Relaxed point defects in BaMgBiF (P4/nmm)

Each is one defect in a periodic cell, named by the atoms that it adds and removes. Nearby atoms may have rearranged, and its site needn't be the most stable one. Unless it was free, the lattice is the bulk crystal's, which may come from another functional.

O in place of one F atom (Ba12Bi12F11Mg12O, charge +1), relaxed in r2SCAN+rVV10:
48
Lattice="-4.6557 9.3115 0 -4.6557 0 -9.7481 -9.3115 -9.3115 0" pbc="T T T"
Mg -12.797 -5.821 -9.683
Mg -15.146 -3.645 -9.734
Mg -10.424 -3.486 -9.697
Mg -17.555 -1.027 -9.691
Mg -12.722 -1.034 -9.661
Mg -12.79 3.508 -9.737
Mg -8.17 3.51 -9.722
Mg -10.508 5.853 -9.712
Bi -10.464 -5.85 -7.925
Bi -10.408 -1.123 -7.95
Bi -5.87 -1.114 -7.934
Bi -10.473 3.504 -7.941
Bi -5.839 3.493 -7.898
Bi -15.142 -1.072 -7.849
Ba -12.747 -3.502 -6.211
Ba -8.15 -3.482 -6.209
Ba -12.75 1.161 -6.184
Ba -3.546 1.167 -6.162
Ba -8.208 5.805 -6.162
Ba -8.16 1.175 -6.15
O -15.134 0.134 -5.967
F -10.449 -3.462 -4.854
F -12.695 -1.231 -4.869
F -3.599 -1.217 -4.868
F -5.795 5.808 -4.923
F -12.752 -5.777 -4.817
F -8.181 -5.791 -4.815
F -5.877 -3.491 -4.833
F -8.147 -1.179 -4.849
F -10.452 1.194 -4.806
F -5.863 1.189 -4.811
F -8.162 3.5 -4.838
Ba -15.127 -1.171 -3.676
Ba -5.818 3.524 -3.554
Ba -10.462 -5.698 -3.479
Ba -5.84 -1.156 -3.517
Ba -10.451 -1.136 -3.513
Ba -10.485 3.511 -3.519
Bi -3.462 1.221 -1.868
Bi -12.843 1.207 -1.825
Bi -8.137 1.19 -1.786
Bi -8.141 5.833 -1.803
Bi -12.776 -3.378 -1.683
Bi -8.175 -3.4 -1.637
Mg -3.475 -1.123 -0.062
Mg -10.477 1.224 -0.057
Mg -5.781 1.207 -0.022
Mg -1.204 1.205 -0.016

O in place of one F atom (Ba24Bi24F23Mg24O, charge -1), relaxed in r2SCAN+rVV10:
96
Lattice="9.3115 -4.6557 -9.7481 9.3115 4.6557 9.7481 4.6557 -9.3115 9.7481" pbc="T T T"
Ba 10.602 -3.488 -6.128
F 10.431 -5.866 -4.872
F 8.151 -3.499 -4.859
O 12.806 -3.496 -4.868
Ba 8.148 -5.828 -3.552
Ba 12.8 -5.702 -3.615
Bi 10.471 -8.146 -1.798
Bi 5.829 -3.503 -1.809
Bi 10.453 -3.496 -1.766
Bi 15.152 -3.495 -1.767
Mg 12.809 -12.798 0.016
Mg 10.482 -10.476 0.004
Mg 12.8 -8.147 -0.005
Mg 10.469 -5.826 0.006
Mg 15.136 -5.824 0.003
Mg 8.144 -3.491 0.028
Mg 12.803 -3.49 0.008
Mg 17.464 -3.489 0.024
Mg 5.821 -1.17 -0.003
Mg 10.464 -1.166 0.017
Mg 15.144 -1.165 0.016
Bi 12.814 -10.47 1.806
Bi 8.137 -5.835 1.816
Bi 12.804 -5.823 1.808
Bi 17.472 -5.831 1.804
Bi 3.492 -1.189 1.772
Bi 8.132 -1.158 1.818
Bi 12.805 -1.16 1.813
Bi 17.477 -1.156 1.816
Ba 10.479 -8.149 3.544
Ba 15.14 -8.147 3.547
Ba 10.476 -3.493 3.541
Ba 15.139 -3.494 3.538
Ba 15.151 1.166 3.547
Ba 5.815 -3.493 3.553
Ba 19.791 -3.495 3.55
Ba 5.695 1.168 3.625
Ba 10.46 1.168 3.551
F 10.47 -10.472 4.876
F 15.09 -10.427 4.877
F 8.151 -8.156 4.877
F 17.462 -8.155 4.862
F 12.803 -8.149 4.873
F 5.815 -5.821 4.883
F 10.472 -5.819 4.875
F 15.129 -5.816 4.878
F 19.787 -5.819 4.887
F 3.492 -3.504 4.857
F 8.157 -3.51 4.873
F 12.81 -3.503 4.868
F 17.455 -3.518 4.874
F 5.859 -1.208 4.876
F 10.476 -1.165 4.868
F 15.127 -1.168 4.869
F 8.151 1.163 4.893
F 12.808 1.158 4.871
Ba 17.459 -10.603 6.141
Ba 8.147 -10.484 6.205
Ba 12.806 -10.484 6.201
Ba 3.489 -5.809 6.214
Ba 8.145 -5.827 6.209
Ba 12.805 -5.828 6.203
Ba 17.459 -5.846 6.209
Ba 8.145 -1.167 6.196
Ba 12.804 -1.171 6.193
Bi 5.818 -8.15 7.945
Bi 10.479 -8.151 7.942
Bi 5.811 -3.483 7.936
Bi 10.488 -3.491 7.93
Bi 15.135 -3.498 7.944
Bi 10.47 1.154 7.937
Bi 15.13 -8.156 7.956
Bi 19.789 -8.155 7.958
Mg 17.461 -8.156 9.745
Mg 8.148 -8.149 9.749
Mg 5.822 -5.81 9.74
Mg 10.479 -5.818 9.742
Mg 8.147 -3.492 9.724
Mg 12.808 -3.501 9.75
Mg 10.478 -1.169 9.74
Mg 15.134 -1.171 9.743
Mg 12.804 1.156 9.728
Mg 10.475 3.486 9.743
Mg 12.8 -8.148 9.762
Mg 15.123 -5.828 9.754
Mg 17.462 -3.506 9.753
Bi 8.154 -5.798 11.519
Bi 12.805 -1.17 11.542
Bi 12.795 -5.818 11.556
Bi 17.455 -5.828 11.559
Ba 10.476 -3.49 13.303
Ba 15.13 -3.491 13.297
F 10.516 -5.769 14.632
F 15.13 -5.815 14.627
F 12.812 -3.484 14.627
Ba 12.8 -5.823 15.956

Ag in place of one Mg atom (AgBa12Bi12F12Mg11, charge -1), loosely relaxed in r2SCAN+rVV10:
48
Lattice="-4.6557 9.3115 0 -4.6557 0 -9.7481 -9.3115 -9.3115 0" pbc="T T T"
Mg -15.107 -3.505 -9.704
Mg -10.494 -3.48 -9.705
Mg -8.156 -1.159 -9.742
Mg -17.363 -1.084 -9.746
Mg -8.137 3.483 -9.743
Bi -5.806 -1.158 -7.977
Bi -10.495 -1.125 -7.963
Bi -10.489 3.483 -7.981
Bi -5.803 3.451 -7.958
Bi -10.475 -5.767 -7.872
Bi -15.121 -1.219 -7.88
Ba -12.785 -8.148 -6.233
Ba -12.797 -3.487 -6.204
Ba -8.153 -3.486 -6.21
Ba -12.822 1.171 -6.22
Ba -8.151 1.166 -6.196
Ba -8.152 5.811 -6.212
F -10.481 -8.148 -4.874
F -12.802 -5.826 -4.867
F -10.469 -3.461 -4.864
F -12.789 -1.169 -4.87
F -8.144 -1.171 -4.885
F -10.483 1.175 -4.879
F -5.808 1.162 -4.888
F -12.788 3.503 -4.88
F -8.147 3.492 -4.879
F -10.48 5.813 -4.88
F -5.825 5.807 -4.868
F -8.151 8.134 -4.871
Ba -10.458 -5.813 -3.558
Ba -5.812 8.138 -3.555
Ba -5.821 -1.172 -3.545
Ba -10.465 -1.141 -3.514
Ba -10.483 3.476 -3.516
Ba -5.814 3.482 -3.547
Bi -12.861 1.161 -1.87
Bi -8.089 1.159 -1.87
Bi -12.787 -3.477 -1.776
Bi -8.144 -3.485 -1.767
Bi -3.482 1.16 -1.809
Bi -8.159 5.807 -1.781
Mg -8.06 -5.903 0.001
Mg -8.231 -1.079 0.001
Ag -10.477 1.162 -0.024
Mg -5.83 1.171 -0.05
Mg -1.147 1.157 -0.043
Mg -8.242 3.409 0
Mg -5.819 5.82 -0.012

Ag in place of one Mg atom (AgBa12Bi12F12Mg11, atomic moments summing to 0.8 μB), loosely relaxed in r2SCAN+rVV10:
48
Lattice="-4.6557 9.3115 0 -4.6557 0 -9.7481 -9.3115 -9.3115 0" pbc="T T T"
Mg -12.718 -5.895 -9.736
Mg -15.106 -3.494 -9.741
Mg -10.48 -3.491 -9.74
Mg -8.14 -1.159 -9.744
Mg -17.368 -1.085 -9.736
Mg -12.872 -1.088 -9.734
Mg -12.878 3.412 -9.737
Mg -8.133 3.482 -9.745
Bi -10.483 -1.148 -7.974
Bi -5.796 -1.148 -7.975
Bi -10.48 3.47 -7.982
Bi -5.793 3.478 -7.968
Bi -10.472 -5.797 -7.886
Bi -15.122 -1.19 -7.888
Ba -12.788 -8.15 -6.213
Ba -12.793 -3.49 -6.194
Ba -8.137 -3.486 -6.206
Ba -12.804 1.168 -6.201
Ba -8.144 1.165 -6.192
Ba -8.15 5.812 -6.207
F -12.797 -5.823 -4.872
F -10.46 -3.469 -4.88
F -12.782 -1.172 -4.873
F -8.134 -1.174 -4.887
F -15.128 1.166 -4.882
F -10.472 1.169 -4.887
F -5.807 1.164 -4.891
F -12.781 3.503 -4.881
F -8.138 3.492 -4.885
F -10.471 5.812 -4.886
F -5.821 5.812 -4.88
F -8.143 8.131 -4.878
Ba -10.457 -5.812 -3.574
Ba -5.807 -1.174 -3.565
Ba -5.808 3.486 -3.563
Ba -5.808 8.14 -3.57
Ba -10.457 -1.15 -3.536
Ba -10.468 3.477 -3.537
Bi -12.829 1.169 -1.864
Bi -8.101 1.158 -1.864
Bi -12.779 -3.475 -1.786
Bi -8.136 -3.492 -1.775
Bi -3.48 1.159 -1.824
Bi -8.153 5.803 -1.788
Mg -5.821 1.163 -0.071
Mg -1.142 1.163 -0.067
Ag -10.468 1.162 -0.038
Mg -5.81 5.819 -0.022

Cs in place of one Ba atom (Ba23Bi24CsF24Mg24, charge -1), relaxed in r2SCAN+rVV10:
96
Lattice="9.3115 -4.6557 -9.7481 9.3115 4.6557 9.7481 4.6557 -9.3115 9.7481" pbc="T T T"
Cs 10.478 -3.481 -6.143
F 10.474 -6.043 -4.736
F 7.915 -3.49 -4.738
F 13.033 -3.491 -4.732
Ba 8.14 -5.826 -3.579
Ba 12.806 -5.828 -3.571
Bi 10.459 -8.15 -1.79
Bi 5.815 -3.503 -1.789
Bi 10.472 -3.491 -1.804
Bi 15.134 -3.506 -1.787
Mg 10.471 -10.458 0.019
Mg 8.146 -8.146 0.012
Mg 12.782 -8.147 0.012
Mg 5.819 -5.818 0.008
Mg 10.471 -5.815 -0.009
Mg 15.132 -5.821 0.01
Mg 3.508 -3.493 0.022
Mg 8.151 -3.492 -0.004
Mg 12.796 -3.49 -0.005
Mg 17.444 -3.491 0.022
Mg 5.819 -1.182 0.015
Mg 10.474 -1.165 -0.004
Mg 15.13 -1.182 0.013
Mg 12.797 -12.802 0.058
Mg 15.131 -10.472 0.053
Mg 1.164 -1.167 0.059
Bi 12.778 -10.444 1.815
Bi 8.147 -5.816 1.81
Bi 12.794 -5.806 1.803
Bi 17.466 -5.825 1.808
Bi 3.519 -1.191 1.82
Bi 8.159 -1.168 1.808
Bi 12.791 -1.164 1.805
Bi 17.432 -1.186 1.817
Ba 15.132 -8.122 3.544
Ba 15.123 -3.492 3.543
Ba 19.791 -3.513 3.549
Ba 15.105 1.173 3.544
Ba 10.467 -8.134 3.55
Ba 5.83 -3.499 3.554
Ba 10.474 -3.486 3.556
Ba 5.847 1.17 3.553
Ba 10.476 1.173 3.555
F 10.438 -10.449 4.882
F 8.144 -8.145 4.897
F 12.785 -8.117 4.875
F 17.479 -8.123 4.88
F 5.823 -5.825 4.899
F 10.464 -5.809 4.892
F 15.123 -5.807 4.89
F 19.794 -5.824 4.901
F 3.516 -3.534 4.882
F 8.156 -3.503 4.893
F 12.798 -3.496 4.884
F 17.44 -3.529 4.871
F 5.852 -1.181 4.878
F 10.471 -1.157 4.885
F 15.092 -1.179 4.871
F 8.167 1.164 4.896
F 12.788 1.167 4.893
F 15.13 -10.235 5.023
Ba 8.142 -10.474 6.233
Ba 12.796 -10.472 6.18
Ba 17.461 -10.474 6.188
Ba 3.496 -5.828 6.237
Ba 8.145 -5.825 6.236
Ba 12.797 -5.82 6.219
Ba 17.457 -5.823 6.22
Ba 8.15 -1.169 6.224
Ba 12.798 -1.165 6.217
Bi 10.489 -3.48 7.944
Bi 5.82 -8.15 8.001
Bi 10.476 -8.147 7.975
Bi 15.129 -8.13 7.974
Bi 19.784 -8.149 7.977
Bi 5.818 -3.497 7.971
Bi 15.131 -3.49 7.957
Bi 10.477 1.168 7.977
Mg 8.153 -8.149 9.806
Mg 12.807 -8.144 9.768
Mg 17.454 -8.141 9.768
Mg 10.479 -5.803 9.759
Mg 15.13 -5.814 9.767
Mg 8.164 -3.491 9.758
Mg 12.808 -3.492 9.759
Mg 10.479 -1.161 9.759
Bi 8.181 -5.789 11.558
Bi 12.807 -5.81 11.565
Bi 17.448 -5.809 11.568
Bi 12.807 -1.179 11.563
Ba 10.488 -3.485 13.31
Ba 15.135 -3.488 13.309
F 10.51 -5.797 14.639
F 15.128 -5.81 14.645
F 12.82 -3.495 14.648
Ba 12.808 -5.82 15.987

Na in place of one Mg atom (Ba24Bi24F24Mg23Na, charge -1), relaxed in r2SCAN+rVV10:
96
Lattice="9.3115 -4.6557 -9.7481 9.3115 4.6557 9.7481 4.6557 -9.3115 9.7481" pbc="T T T"
Ba 10.494 -3.486 -6.23
F 10.466 -5.809 -4.865
F 8.158 -3.5 -4.885
F 12.806 -3.499 -4.876
Ba 12.805 -5.83 -3.564
Ba 8.146 -5.815 -3.548
Bi 10.477 -8.147 -1.799
Bi 5.814 -3.499 -1.801
Bi 10.476 -3.489 -1.803
Bi 15.131 -3.482 -1.806
Mg 12.814 -8.152 0.002
Mg 10.475 -5.818 0
Mg 15.139 -5.81 -0.008
Mg 3.49 -3.493 0.033
Mg 8.137 -3.486 0.002
Mg 12.805 -3.487 0
Mg 10.474 -1.16 0.004
Mg 15.131 -1.155 0.005
Mg 1.19 -1.136 0
Mg 5.794 -1.14 -0.003
Bi 12.799 -10.474 1.8
Bi 8.143 -5.822 1.802
Bi 12.806 -5.814 1.802
Bi 17.464 -5.78 1.794
Bi 8.151 -1.164 1.801
Bi 12.802 -1.163 1.811
Bi 17.456 -1.149 1.803
Bi 3.493 -1.239 1.85
Ba 15.153 -8.135 3.532
Ba 15.137 -3.481 3.545
Ba 19.799 -3.489 3.547
Ba 5.806 1.165 3.518
Ba 10.473 1.166 3.548
Ba 15.136 1.17 3.547
Ba 10.484 -8.146 3.563
Ba 5.813 -3.496 3.553
Ba 10.471 -3.488 3.551
F 12.832 -8.151 4.841
F 10.469 -10.479 4.871
F 15.128 -10.469 4.871
F 8.151 -8.155 4.87
F 17.462 -8.12 4.897
F 5.815 -5.819 4.875
F 10.469 -5.808 4.868
F 15.139 -5.804 4.872
F 19.775 -5.815 4.878
F 3.495 -3.523 4.903
F 8.153 -3.504 4.881
F 12.806 -3.491 4.87
F 17.46 -3.486 4.879
F 5.825 -1.156 4.88
F 10.472 -1.16 4.877
F 15.126 -1.156 4.879
F 8.144 1.15 4.864
F 12.807 1.163 4.875
Ba 8.145 -10.465 6.228
Ba 12.807 -10.471 6.194
Ba 17.457 -10.471 6.181
Ba 3.484 -5.846 6.208
Ba 8.143 -5.842 6.228
Ba 12.806 -5.833 6.198
Ba 17.459 -5.812 6.212
Ba 8.145 -1.169 6.203
Ba 12.798 -1.164 6.208
Bi 5.743 -8.154 7.895
Bi 10.552 -8.154 7.89
Bi 15.156 -8.152 7.943
Bi 19.761 -8.15 7.947
Bi 5.824 -3.485 7.948
Bi 10.47 -3.491 7.945
Bi 15.128 -3.497 7.945
Bi 10.479 1.163 7.944
Mg 12.801 -8.154 9.715
Na 8.145 -8.148 9.74
Mg 22.117 -8.144 9.72
Mg 10.45 -5.852 9.741
Mg 5.844 -5.845 9.742
Mg 15.128 -5.83 9.749
Mg 12.79 -3.516 9.749
Mg 10.476 -1.163 9.735
Mg 15.121 -1.169 9.743
Mg 8.158 1.19 9.746
Mg 17.458 -8.148 9.751
Mg 19.787 -5.824 9.752
Mg 8.149 -3.489 9.777
Mg 17.457 -3.493 9.751
Bi 12.805 -5.836 11.547
Bi 12.799 -1.197 11.545
Bi 17.456 -5.818 11.556
Bi 8.149 -5.745 11.592
Ba 10.458 -3.485 13.279
Ba 15.123 -3.495 13.309
F 10.471 -5.817 14.619
F 15.13 -5.826 14.619
F 12.78 -3.504 14.591
Ba 12.795 -5.819 15.943

Si in place of one Bi atom (Ba12Bi11F12Mg12Si, charge +1), loosely relaxed in r2SCAN+rVV10:
48
Lattice="-4.6557 9.3115 0 -4.6557 0 -9.7481 -9.3115 -9.3115 0" pbc="T T T"
Mg -12.793 -5.832 -9.745
Mg -15.1 -3.456 -9.712
Mg -10.441 -3.506 -9.745
Mg -17.435 -1.137 -9.742
Bi -10.362 -1.107 -8.096
Bi -10.361 3.423 -8.115
Bi -5.812 -1.173 -7.979
Bi -5.808 3.495 -7.968
Bi -10.448 -5.865 -7.93
Bi -15.1 -1.099 -7.908
Ba -12.624 1.171 -6.354
Ba -8.118 -3.503 -6.26
Ba -12.786 -3.464 -6.221
Ba -8.091 1.157 -6.204
Ba -3.588 1.164 -6.223
Ba -8.13 5.815 -6.209
F -12.782 -5.802 -4.87
F -10.441 -3.477 -4.929
F -8.115 -1.204 -4.902
F -12.816 -1.102 -4.93
F -10.435 1.174 -4.919
F -12.809 3.446 -4.937
F -8.117 3.49 -4.886
F -10.474 5.802 -4.92
F -5.791 5.828 -4.878
F -8.132 8.139 -4.858
F -5.781 1.155 -4.803
Ba -10.456 -1.161 -3.601
Ba -10.472 3.493 -3.585
Ba -10.469 -5.736 -3.523
Ba -5.807 -1.202 -3.546
Ba -5.788 3.496 -3.541
Ba -5.825 8.086 -3.515
F -2.717 1.173 -3.388
Bi -12.821 1.179 -1.872
Bi -8.169 1.169 -1.852
Bi -12.741 -3.454 -1.829
Bi -8.128 -3.496 -1.769
Bi -8.132 5.766 -1.813
Si -3.339 1.171 -1.608
Mg -5.747 1.155 -0.285
Mg -3.388 -1.145 -0.17
Mg -3.373 3.472 -0.172
Mg -8.122 -1.134 -0.012
Mg -10.479 1.169 -0.04
Mg -1.141 1.164 -0.047
Mg -8.121 3.453 -0.01
Mg -5.769 5.808 -0.033

Si in place of one Bi atom (Ba24Bi23F24Mg24Si, charge -1), relaxed in r2SCAN+rVV10:
96
Lattice="9.3115 -4.6557 -9.7481 9.3115 4.6557 9.7481 4.6557 -9.3115 9.7481" pbc="T T T"
Ba 10.474 -3.491 -6.218
F 10.47 -5.808 -4.894
F 8.157 -3.501 -4.898
F 12.799 -3.501 -4.902
Ba 8.199 -5.77 -3.496
Ba 12.744 -5.77 -3.497
Bi 10.471 -8.157 -1.806
Bi 5.811 -3.494 -1.807
Bi 15.138 -3.497 -1.809
Si 10.474 -3.492 -1.693
Mg 10.474 -5.679 -0.128
Mg 8.288 -3.494 -0.128
Mg 12.662 -3.496 -0.13
Mg 10.476 -1.309 -0.13
Mg 8.168 -8.124 0.016
Mg 12.781 -8.129 0.006
Mg 5.84 -5.797 0.013
Mg 15.111 -5.803 0.008
Mg 5.84 -1.184 0
Mg 15.111 -1.188 -0.003
Bi 12.801 -10.484 1.779
Bi 8.158 -5.802 1.785
Bi 12.796 -5.809 1.78
Bi 17.459 -5.819 1.799
Bi 3.49 -1.164 1.783
Bi 8.155 -1.177 1.777
Bi 12.8 -1.181 1.777
Bi 17.46 -1.168 1.781
Ba 10.497 -8.146 3.541
Ba 15.124 -8.144 3.543
Ba 5.816 -3.472 3.541
Ba 10.48 -3.49 3.495
Ba 15.137 -3.472 3.54
Ba 5.816 1.158 3.541
Ba 10.479 1.151 3.515
Ba 15.138 1.16 3.544
Ba 19.785 -3.482 3.556
F 15.124 -10.476 4.849
F 10.494 -10.478 4.878
F 8.159 -8.154 4.868
F 12.817 -8.176 4.886
F 17.445 -8.173 4.881
F 5.814 -5.806 4.874
F 10.478 -5.81 4.866
F 15.13 -5.806 4.865
F 19.778 -5.821 4.868
F 3.487 -3.475 4.88
F 8.155 -3.496 4.861
F 12.807 -3.499 4.864
F 17.466 -3.477 4.881
F 5.794 -1.151 4.885
F 10.474 -1.166 4.863
F 15.152 -1.151 4.887
F 8.155 1.156 4.857
F 12.804 1.155 4.859
Ba 8.159 -10.485 6.185
Ba 12.855 -10.537 6.249
Ba 17.397 -10.538 6.247
Ba 3.484 -5.813 6.193
Ba 8.152 -5.82 6.186
Ba 12.807 -5.828 6.189
Ba 17.452 -5.821 6.195
Ba 8.141 -1.169 6.183
Ba 12.811 -1.169 6.185
Bi 5.818 -8.152 7.926
Bi 10.486 -8.157 7.945
Bi 19.774 -8.162 7.94
Bi 15.131 -8.143 7.949
Bi 5.811 -3.485 7.946
Bi 10.477 -3.492 7.945
Bi 10.475 1.158 7.934
Bi 15.139 -3.481 7.956
Mg 8.153 -8.153 9.729
Mg 22.106 -8.157 9.728
Mg 5.814 -5.818 9.727
Mg 10.483 -5.825 9.737
Mg 15.138 -5.813 9.74
Mg 19.78 -5.829 9.728
Mg 8.141 -3.487 9.74
Mg 10.476 -1.164 9.75
Mg 8.146 1.158 9.736
Mg 12.804 1.161 9.739
Mg 10.476 3.488 9.73
Mg 12.823 -8.165 9.76
Mg 17.442 -8.17 9.759
Mg 12.811 -3.482 9.75
Bi 8.146 -5.822 11.531
Bi 12.804 -5.813 11.547
Bi 17.464 -5.819 11.543
Bi 12.802 -1.157 11.553
Ba 10.456 -3.505 13.313
Ba 15.14 -3.48 13.289
F 10.45 -5.832 14.63
F 15.131 -5.821 14.61
F 12.802 -3.496 14.614
Ba 12.796 -5.831 15.933

Ge in place of one Bi atom (Ba24Bi23F24GeMg24, charge -1), relaxed in r2SCAN+rVV10:
96
Lattice="9.3115 -4.6557 -9.7481 9.3115 4.6557 9.7481 4.6557 -9.3115 9.7481" pbc="T T T"
Ba 10.473 -3.489 -6.222
F 10.47 -5.808 -4.895
F 8.156 -3.501 -4.9
F 12.797 -3.5 -4.902
Ba 8.194 -5.773 -3.499
Ba 12.748 -5.77 -3.501
Bi 10.469 -8.15 -1.802
Bi 5.817 -3.494 -1.806
Bi 15.129 -3.502 -1.81
Ge 10.473 -3.494 -1.728
Mg 10.472 -5.685 -0.127
Mg 8.282 -3.494 -0.126
Mg 12.666 -3.494 -0.128
Mg 10.475 -1.301 -0.129
Mg 8.164 -8.127 0.014
Mg 12.781 -8.132 0.005
Mg 5.838 -5.798 0.01
Mg 15.112 -5.804 0.005
Mg 5.836 -1.182 -0.002
Mg 15.112 -1.187 -0.003
Bi 12.805 -10.486 1.78
Bi 8.161 -5.801 1.788
Bi 12.793 -5.807 1.778
Bi 17.465 -5.82 1.796
Bi 3.482 -1.161 1.782
Bi 8.153 -1.178 1.778
Bi 12.795 -1.18 1.781
Bi 17.469 -1.164 1.783
Ba 10.494 -8.152 3.54
Ba 15.127 -8.149 3.545
Ba 5.813 -3.471 3.543
Ba 10.48 -3.486 3.497
Ba 15.139 -3.468 3.542
Ba 5.813 1.161 3.542
Ba 10.48 1.157 3.515
Ba 15.14 1.166 3.54
Ba 19.784 -3.48 3.552
F 15.123 -10.477 4.849
F 10.491 -10.478 4.88
F 8.157 -8.15 4.869
F 12.816 -8.172 4.886
F 17.447 -8.17 4.882
F 5.815 -5.809 4.873
F 10.476 -5.811 4.865
F 15.127 -5.806 4.864
F 19.778 -5.821 4.867
F 3.484 -3.476 4.881
F 8.154 -3.497 4.861
F 12.807 -3.499 4.862
F 17.466 -3.478 4.882
F 5.796 -1.151 4.884
F 10.473 -1.163 4.863
F 15.148 -1.148 4.886
F 8.153 1.156 4.858
F 12.805 1.154 4.86
Ba 8.156 -10.483 6.185
Ba 12.851 -10.535 6.244
Ba 17.398 -10.535 6.243
Ba 3.485 -5.813 6.197
Ba 8.152 -5.818 6.194
Ba 12.805 -5.825 6.197
Ba 17.448 -5.821 6.2
Ba 8.14 -1.171 6.188
Ba 12.808 -1.173 6.189
Bi 10.486 -8.155 7.942
Bi 19.771 -8.168 7.932
Bi 5.82 -8.149 7.936
Bi 5.812 -3.484 7.943
Bi 10.478 -3.493 7.949
Bi 15.134 -3.477 7.946
Bi 10.474 1.154 7.936
Bi 15.127 -8.144 7.95
Mg 8.154 -8.151 9.732
Mg 22.102 -8.155 9.731
Mg 5.812 -5.817 9.73
Mg 10.482 -5.825 9.738
Mg 15.138 -5.812 9.739
Mg 19.779 -5.829 9.73
Mg 8.139 -3.489 9.74
Mg 12.813 -3.483 9.749
Mg 10.476 -1.164 9.748
Mg 8.142 1.16 9.736
Mg 12.806 1.162 9.739
Mg 10.474 3.487 9.731
Mg 12.822 -8.162 9.758
Mg 17.441 -8.166 9.758
Bi 8.144 -5.822 11.524
Bi 12.801 -5.806 11.544
Bi 17.463 -5.816 11.548
Bi 12.793 -1.16 11.55
Ba 10.457 -3.508 13.311
Ba 15.136 -3.488 13.289
F 10.451 -5.831 14.631
F 15.13 -5.821 14.613
F 12.8 -3.493 14.615
Ba 12.795 -5.827 15.934

Ge in place of one Bi atom (Ba24Bi23F24GeMg24, atomic moments summing to 0.7 μB), relaxed in r2SCAN+rVV10:
96
Lattice="9.3115 -4.6557 -9.7481 9.3115 4.6557 9.7481 4.6557 -9.3115 9.7481" pbc="T T T"
Ba 10.474 -3.481 -6.218
F 10.469 -5.813 -4.907
F 8.16 -3.499 -4.887
F 12.796 -3.498 -4.891
Ba 8.192 -5.801 -3.528
Ba 12.748 -5.797 -3.528
Bi 10.469 -8.164 -1.808
Bi 5.845 -3.495 -1.792
Bi 15.103 -3.499 -1.796
Ge 10.474 -3.491 -1.721
Mg 10.472 -5.715 -0.144
Mg 10.474 -1.27 -0.14
Mg 8.164 -8.144 0.008
Mg 12.784 -8.148 -0.002
Mg 5.842 -5.82 -0.003
Mg 15.109 -5.824 -0.009
Mg 3.5 -3.494 0.029
Mg 8.276 -3.494 -0.035
Mg 12.677 -3.496 -0.038
Mg 17.45 -3.495 0.026
Mg 5.841 -1.163 -0.008
Mg 15.108 -1.167 -0.011
Bi 12.806 -10.484 1.786
Bi 8.164 -5.815 1.792
Bi 12.79 -5.82 1.782
Bi 17.46 -5.827 1.794
Bi 3.49 -1.155 1.787
Bi 8.159 -1.166 1.786
Bi 12.792 -1.169 1.787
Bi 17.462 -1.158 1.788
Ba 10.491 -8.155 3.545
Ba 15.128 -8.151 3.541
Ba 5.818 -3.482 3.543
Ba 10.48 -3.494 3.518
Ba 15.136 -3.478 3.543
Ba 19.785 -3.491 3.546
Ba 5.814 1.172 3.549
Ba 10.481 1.167 3.534
Ba 15.14 1.177 3.55
F 15.125 -10.472 4.849
F 10.493 -10.473 4.885
F 8.156 -8.153 4.863
F 12.817 -8.168 4.873
F 17.45 -8.167 4.867
F 5.817 -5.814 4.863
F 10.476 -5.816 4.864
F 15.126 -5.811 4.854
F 19.779 -5.823 4.855
F 3.487 -3.486 4.865
F 8.153 -3.501 4.857
F 12.808 -3.503 4.857
F 17.466 -3.488 4.865
F 5.796 -1.154 4.875
F 10.473 -1.164 4.866
F 15.146 -1.152 4.875
F 8.15 1.159 4.872
F 12.811 1.156 4.876
Ba 8.158 -10.47 6.18
Ba 12.851 -10.507 6.225
Ba 17.402 -10.506 6.224
Ba 3.484 -5.82 6.185
Ba 8.15 -5.825 6.188
Ba 12.808 -5.83 6.19
Ba 17.451 -5.826 6.186
Ba 8.137 -1.18 6.179
Ba 12.813 -1.183 6.182
Bi 10.486 -8.151 7.941
Bi 19.772 -8.159 7.932
Bi 5.819 -8.146 7.936
Bi 15.128 -8.134 7.948
Bi 5.811 -3.492 7.937
Bi 10.477 -3.501 7.944
Bi 15.135 -3.489 7.942
Bi 10.474 1.156 7.943
Mg 8.154 -8.142 9.732
Mg 22.103 -8.145 9.732
Mg 5.813 -5.819 9.735
Mg 10.481 -5.826 9.743
Mg 15.138 -5.813 9.749
Mg 19.781 -5.83 9.739
Mg 8.14 -3.499 9.736
Mg 12.812 -3.496 9.745
Mg 10.477 -1.177 9.736
Mg 10.475 3.5 9.727
Mg 17.443 -8.151 9.754
Mg 12.82 -8.148 9.755
Bi 8.146 -5.82 11.53
Bi 12.802 -5.808 11.55
Bi 12.801 -1.168 11.549
Bi 17.464 -5.817 11.555
Ba 10.462 -3.508 13.305
Ba 15.137 -3.495 13.292
F 10.45 -5.823 14.632
F 15.129 -5.817 14.622
F 12.802 -3.496 14.606
Ba 12.792 -5.813 15.929
